Relaxed structures: P63/mmc Ru2B3(10-10) on R-3m Sb(0001)

4 cells of Ru2B3(10-10) on 9 of Sb(0001), with [1-210] along [41-50]; the film is strained by +1.0% and −2.5% in the plane and +0.6% along its normal. The learned potential PET-MAD placed the film on the substrate, for up to three pairs of terminations. DFT then relaxed up to 6 Å on each side of the interface, with the rest of the substrate held and the rest of the film rigid, and the same atoms of each slab alone.

The interface (120 B, 80 Ru and 72 Sb atoms), relaxed in r2SCAN+rVV10:
272
Lattice="-2.1648 11.2488 0 -12.989 0 0 0 0 40.32" pbc="T T F"
Sb -12.988 0.005 7.186
Sb -8.659 0.005 7.186
Sb -4.329 0.005 7.186
Sb -10.823 3.755 7.186
Sb -6.494 3.755 7.186
Sb -2.164 3.755 7.186
Sb -12.988 7.504 7.186
Sb -8.659 7.504 7.186
Sb -4.329 7.504 7.186
Sb -10.821 1.255 8.687
Sb -6.492 1.255 8.687
Sb -2.162 1.255 8.687
Sb -12.986 5.004 8.687
Sb -8.656 5.004 8.687
Sb -4.327 5.004 8.687
Sb -10.821 8.754 8.687
Sb -6.492 8.754 8.687
Sb -2.162 8.754 8.687
Sb -12.984 2.503 11.007
Sb -8.654 2.503 11.007
Sb -4.325 2.503 11.007
Sb -10.819 6.253 11.007
Sb -6.49 6.253 11.007
Sb -2.16 6.253 11.007
Sb -12.984 10.002 11.007
Sb -8.654 10.002 11.007
Sb -4.325 10.002 11.007
Sb -8.659 0 12.497
Sb -4.33 0 12.497
Sb 0 0 12.497
Sb -10.824 3.75 12.497
Sb -6.494 3.75 12.497
Sb -2.165 3.75 12.497
Sb -12.989 7.499 12.497
Sb -8.659 7.499 12.497
Sb -4.33 7.499 12.497
Sb -10.824 1.25 14.759
Sb -6.495 1.25 14.759
Sb -2.165 1.25 14.759
Sb -12.989 5 14.759
Sb -8.659 5 14.759
Sb -4.33 5 14.759
Sb -10.824 8.749 14.759
Sb -6.495 8.749 14.759
Sb -2.165 8.749 14.759
Sb -6.494 6.238 16.233
Sb -12.982 2.483 16.271
Sb -8.646 2.485 16.257
Sb -2.185 6.247 16.288
Sb -10.834 6.261 16.263
Sb -12.983 9.99 16.294
Sb -4.327 9.993 16.273
Sb -4.313 2.532 16.431
Sb -8.539 10.013 16.408
Sb -8.658 7.499 18.29
Sb -4.252 0 18.405
Sb -6.518 3.708 18.442
Sb -2.135 3.914 18.378
Sb -10.736 11.205 18.406
Sb -13.008 7.657 18.539
Sb -4.515 7.524 18.607
Sb -0.465 0.04 18.848
Sb -6.426 1.229 19.905
Sb -4.343 4.941 19.891
Sb -10.673 8.736 19.899
Sb -10.844 0.617 20.036
Sb -10.764 3.401 20.003
Sb -2.289 8.688 19.99
Sb -6.767 8.766 20.075
Sb -2.263 1.885 20.548
Sb -8.157 5.385 20.507
Sb -13.216 5.467 20.543
B -11.422 3.147 22.228
B -4.32 4.766 22.239
B -2.209 8.181 22.199
B -10.841 0.35 22.302
B -3.844 1.929 22.273
B -0.986 2.568 22.272
Ru -9.259 3.648 22.319
B -1.71 5.355 22.264
B -11.859 5.98 22.334
Ru -8.708 0.832 22.375
Ru -5.948 1.477 22.401
Ru -6.476 4.296 22.381
Ru -9.765 6.441 22.408
Ru -6.979 7.089 22.357
B -4.877 7.552 22.436
Ru -10.371 9.244 22.401
Ru -7.516 9.897 22.384
B -12.45 8.803 22.478
B -5.441 10.357 22.479
B -2.685 10.986 22.474
B -4.305 0.389 23.106
B -10.372 1.935 23.095
B -7.624 2.571 23.108
B -4.812 3.189 23.068
Ru -2.704 3.626 23.129
B -10.882 4.719 23.131
B -5.349 5.96 23.104
Ru -13.548 7.08 23.125
B -11.426 7.526 23.13
B -8.66 8.171 23.124
B -11.99 10.404 23.115
B -9.224 10.983 23.109
Ru -2.176 0.825 23.181
Ru -12.47 1.447 23.201
Ru -13.005 4.276 23.175
B -8.125 5.353 23.189
Ru -3.253 6.468 23.165
B -5.913 8.779 23.154
Ru -3.808 9.273 23.188
Ru -14.091 9.871 23.201
B -3.565 0.528 24.825
B -11.078 1.766 24.827
Ru -8.968 2.245 24.837
Ru -6.214 2.878 24.839
B -4.089 3.344 24.793
B -1.37 3.952 24.847
B -11.627 4.569 24.826
B -4.632 6.147 24.825
B -1.898 6.771 24.846
B -12.175 7.378 24.818
B -12.705 10.198 24.838
Ru -10.589 10.675 24.848
Ru -5.681 0.053 24.851
B -0.827 1.14 24.878
Ru -9.505 5.045 24.864
Ru -6.754 5.674 24.864
Ru -10.045 7.851 24.861
Ru -7.302 8.479 24.863
B -5.18 8.956 24.856
B -2.448 9.58 24.887
Ru -12.175 0.05 25.715
B -10.056 0.532 25.689
B -7.32 1.155 25.678
B -4.588 1.769 25.681
Ru -2.466 2.239 25.697
Ru -12.716 2.863 25.708
B -10.598 3.34 25.692
B -7.864 3.945 25.689
B -5.113 4.567 25.686
Ru -2.999 5.048 25.696
Ru -13.26 5.673 25.7
B -11.146 6.149 25.692
B -8.399 6.767 25.696
B -5.661 7.375 25.695
Ru -3.54 7.856 25.71
Ru -13.799 8.483 25.706
B -11.677 8.961 25.689
B -8.95 9.582 25.684
B -6.212 10.199 25.692
Ru -4.089 10.673 25.71
B -10.809 0.348 27.366
Ru -8.691 0.833 27.372
Ru -5.949 1.455 27.372
B -3.828 1.935 27.364
B -1.097 2.552 27.368
B -11.35 3.161 27.366
Ru -9.233 3.645 27.372
Ru -6.49 4.267 27.372
B -4.369 4.747 27.364
B -1.638 5.364 27.368
B -11.892 5.973 27.366
Ru -9.774 6.457 27.372
Ru -7.031 7.079 27.372
B -4.91 7.559 27.364
B -2.179 8.177 27.368
B -12.433 8.785 27.366
Ru -10.315 9.27 27.372
Ru -7.572 9.891 27.372
B -5.451 10.371 27.364
B -2.72 10.989 27.368
B -4.313 0.348 28.221
Ru -2.197 0.832 28.216
Ru -12.444 1.456 28.217
B -10.322 1.935 28.224
B -7.592 2.55 28.219
B -4.855 3.16 28.221
Ru -2.738 3.644 28.216
Ru -12.985 4.268 28.217
B -10.864 4.747 28.224
B -8.133 5.362 28.219
B -5.396 5.972 28.221
Ru -3.279 6.456 28.216
Ru -13.526 7.08 28.217
B -11.405 7.559 28.224
B -8.674 8.175 28.219
B -5.937 8.784 28.221
Ru -3.821 9.268 28.216
Ru -14.068 9.892 28.217
B -11.946 10.371 28.224
B -9.215 10.987 28.219
Ru -5.685 0.05 29.878
B -3.565 0.528 29.896
B -0.827 1.147 29.894
B -11.074 1.761 29.898
Ru -8.956 2.234 29.88
Ru -6.226 2.862 29.878
B -4.107 3.34 29.896
B -1.368 3.959 29.894
B -11.615 4.574 29.898
Ru -9.498 5.047 29.88
Ru -6.767 5.674 29.878
B -4.648 6.152 29.896
B -1.909 6.771 29.894
B -12.156 7.386 29.898
Ru -10.039 7.859 29.88
Ru -7.308 8.486 29.878
B -5.189 8.964 29.896
B -2.45 9.583 29.894
B -12.697 10.198 29.898
Ru -10.58 10.671 29.88
Ru -12.172 0.054 30.733
B -7.321 1.142 30.719
Ru -2.47 2.236 30.733
Ru -12.713 2.866 30.733
B -7.862 3.954 30.719
Ru -3.012 5.048 30.733
Ru -13.254 5.678 30.733
B -8.403 6.766 30.719
Ru -3.553 7.86 30.733
Ru -13.795 8.49 30.733
B -8.944 9.578 30.719
Ru -4.094 10.672 30.733
B -10.042 0.524 30.756
B -4.597 1.762 30.754
B -10.584 3.336 30.756
B -5.138 4.575 30.754
B -11.125 6.148 30.756
B -5.679 7.387 30.754
B -11.666 8.96 30.756
B -6.221 10.199 30.754
Ru -8.67 0.829 32.429
Ru -5.97 1.457 32.429
Ru -9.211 3.641 32.429
Ru -6.511 4.269 32.429
Ru -9.752 6.453 32.429
Ru -7.052 7.081 32.429
Ru -10.293 9.266 32.429
Ru -7.593 9.893 32.429
B -10.767 0.358 32.488
B -3.871 1.929 32.484
B -11.308 3.17 32.488
B -4.412 4.741 32.484
B -11.85 5.982 32.488
B -4.954 7.553 32.484
B -12.391 8.794 32.488
B -5.495 10.365 32.484
B -1.094 2.55 32.568
B -1.635 5.362 32.568
B -2.177 8.174 32.568
B -2.718 10.987 32.568
Ru -2.235 0.818 33.125
Ru -12.405 1.465 33.129
Ru -2.776 3.63 33.125
Ru -12.947 4.277 33.129
Ru -3.317 6.442 33.125
Ru -13.488 7.089 33.129
Ru -3.858 9.254 33.125
Ru -14.029 9.901 33.129
B -4.314 0.37 33.166
B -10.324 1.918 33.168
B -7.592 2.549 33.153
B -4.856 3.182 33.166
B -10.865 4.73 33.168
B -8.133 5.361 33.153
B -5.397 5.994 33.166
B -11.407 7.542 33.168
B -8.674 8.173 33.153
B -5.938 8.806 33.166
B -11.948 10.354 33.168
B -9.215 10.985 33.153

The strained slab of P63/mmc Ru2B3(10-10) alone (120 B and 80 Ru atoms), relaxed in r2SCAN+rVV10:
200
Lattice="-2.1648 11.2488 0 -12.989 0 0 0 0 24" pbc="T T F"
B -10.808 0.363 6.612
B -3.846 1.921 6.611
B -11.349 3.175 6.612
B -4.387 4.733 6.611
B -11.89 5.988 6.612
B -4.928 7.546 6.611
B -12.431 8.8 6.612
B -5.47 10.358 6.611
Ru -8.729 0.814 6.657
Ru -5.925 1.47 6.656
B -1.103 2.548 6.657
Ru -9.27 3.626 6.657
Ru -6.466 4.282 6.656
B -1.644 5.36 6.657
Ru -9.811 6.439 6.657
Ru -7.007 7.094 6.656
B -2.185 8.173 6.658
Ru -10.353 9.251 6.657
Ru -7.548 9.906 6.656
B -2.727 10.985 6.658
B -4.282 0.361 7.302
B -10.371 1.923 7.303
B -7.597 2.548 7.294
B -4.824 3.173 7.302
B -10.913 4.735 7.303
B -8.139 5.36 7.294
B -5.365 5.985 7.302
B -11.454 7.548 7.303
B -8.68 8.172 7.294
B -5.906 8.798 7.302
B -11.995 10.36 7.303
B -9.221 10.985 7.294
Ru -2.18 0.835 7.376
Ru -12.474 1.449 7.376
Ru -2.721 3.647 7.376
Ru -13.015 4.261 7.376
Ru -3.263 6.459 7.376
Ru -13.556 7.074 7.376
Ru -3.804 9.272 7.376
Ru -14.097 9.886 7.376
B -3.567 0.523 9.037
B -11.087 1.76 9.038
B -4.108 3.335 9.037
B -11.629 4.573 9.038
B -4.649 6.148 9.037
B -12.17 7.385 9.038
B -5.19 8.96 9.037
B -12.711 10.197 9.038
Ru -5.681 0.053 9.07
B -0.832 1.142 9.07
Ru -8.973 2.232 9.07
Ru -6.223 2.865 9.07
B -1.374 3.954 9.07
Ru -9.514 5.044 9.07
Ru -6.764 5.677 9.07
B -1.915 6.766 9.07
Ru -10.055 7.856 9.07
Ru -7.305 8.489 9.07
B -2.456 9.579 9.07
Ru -10.596 10.668 9.07
Ru -12.184 0.048 9.91
B -10.066 0.526 9.898
B -7.327 1.142 9.892
B -4.589 1.758 9.897
Ru -2.47 2.236 9.909
Ru -12.726 2.861 9.91
B -10.607 3.338 9.898
B -7.868 3.955 9.892
B -5.13 4.57 9.897
Ru -3.011 5.048 9.909
Ru -13.267 5.673 9.91
B -11.148 6.15 9.898
B -8.409 6.767 9.892
B -5.671 7.382 9.897
Ru -3.552 7.86 9.909
Ru -13.808 8.485 9.91
B -11.689 8.963 9.898
B -8.951 9.579 9.892
B -6.212 10.194 9.897
Ru -4.093 10.672 9.909
B -10.817 0.347 11.572
Ru -8.699 0.832 11.578
Ru -5.956 1.453 11.578
B -3.835 1.933 11.57
B -1.104 2.551 11.574
B -11.358 3.159 11.572
Ru -9.24 3.644 11.578
Ru -6.497 4.266 11.578
B -4.376 4.746 11.57
B -1.645 5.363 11.574
B -11.899 5.971 11.572
Ru -9.781 6.456 11.578
Ru -7.038 7.078 11.578
B -4.917 7.558 11.57
B -2.187 8.175 11.574
B -12.44 8.784 11.572
Ru -10.322 9.268 11.578
Ru -7.579 9.89 11.578
B -5.458 10.37 11.57
B -2.728 10.987 11.574
B -4.321 0.346 12.427
Ru -2.204 0.83 12.422
Ru -12.451 1.454 12.423
B -10.33 1.933 12.43
B -7.599 2.549 12.425
B -4.862 3.158 12.427
Ru -2.745 3.643 12.422
Ru -12.993 4.266 12.423
B -10.871 4.745 12.43
B -8.14 5.361 12.425
B -5.403 5.97 12.427
Ru -3.287 6.455 12.422
Ru -13.534 7.079 12.423
B -11.412 7.557 12.43
B -8.681 8.173 12.425
B -5.944 8.783 12.427
Ru -3.828 9.267 12.422
Ru -14.075 9.891 12.423
B -11.953 10.37 12.43
B -9.223 10.985 12.425
Ru -5.692 0.048 14.084
B -3.573 0.526 14.102
B -0.834 1.145 14.1
B -11.081 1.76 14.104
Ru -8.964 2.233 14.086
Ru -6.233 2.861 14.084
B -4.114 3.338 14.102
B -1.375 3.957 14.1
B -11.622 4.572 14.104
Ru -9.505 5.045 14.086
Ru -6.774 5.673 14.084
B -4.655 6.151 14.102
B -1.917 6.769 14.1
B -12.164 7.384 14.104
Ru -10.046 7.857 14.086
Ru -7.316 8.485 14.084
B -5.196 8.963 14.102
B -2.458 9.582 14.1
B -12.705 10.196 14.104
Ru -10.587 10.669 14.086
Ru -12.179 0.052 14.939
B -7.328 1.14 14.925
Ru -2.478 2.234 14.939
Ru -12.72 2.864 14.939
B -7.869 3.952 14.925
Ru -3.019 5.046 14.939
Ru -13.261 5.677 14.939
B -8.41 6.764 14.925
Ru -3.56 7.859 14.939
Ru -13.803 8.489 14.939
B -8.952 9.577 14.925
Ru -4.101 10.671 14.939
B -10.05 0.522 14.961
B -4.604 1.761 14.96
B -10.591 3.334 14.961
B -5.145 4.573 14.96
B -11.132 6.147 14.961
B -5.687 7.385 14.96
B -11.673 8.959 14.961
B -6.228 10.197 14.96
Ru -8.677 0.828 16.635
Ru -5.977 1.455 16.635
Ru -9.218 3.64 16.635
Ru -6.518 4.267 16.635
Ru -9.759 6.452 16.635
Ru -7.059 7.08 16.635
Ru -10.301 9.264 16.635
Ru -7.601 9.892 16.635
B -10.775 0.356 16.694
B -3.879 1.927 16.69
B -11.316 3.168 16.694
B -4.42 4.739 16.69
B -11.857 5.98 16.694
B -4.961 7.551 16.69
B -12.398 8.793 16.694
B -5.502 10.364 16.69
B -1.102 2.549 16.774
B -1.643 5.361 16.774
B -2.184 8.173 16.774
B -2.725 10.985 16.774
Ru -2.242 0.816 17.331
Ru -12.413 1.463 17.335
Ru -2.784 3.629 17.331
Ru -12.954 4.275 17.335
Ru -3.325 6.441 17.331
Ru -13.495 7.088 17.335
Ru -3.866 9.253 17.331
Ru -14.036 9.9 17.335
B -4.322 0.368 17.372
B -10.332 1.916 17.374
B -7.599 2.547 17.359
B -4.863 3.18 17.372
B -10.873 4.729 17.374
B -8.14 5.359 17.359
B -5.404 5.993 17.372
B -11.414 7.541 17.374
B -8.682 8.171 17.359
B -5.945 8.805 17.372
B -11.955 10.353 17.374
B -9.223 10.983 17.359
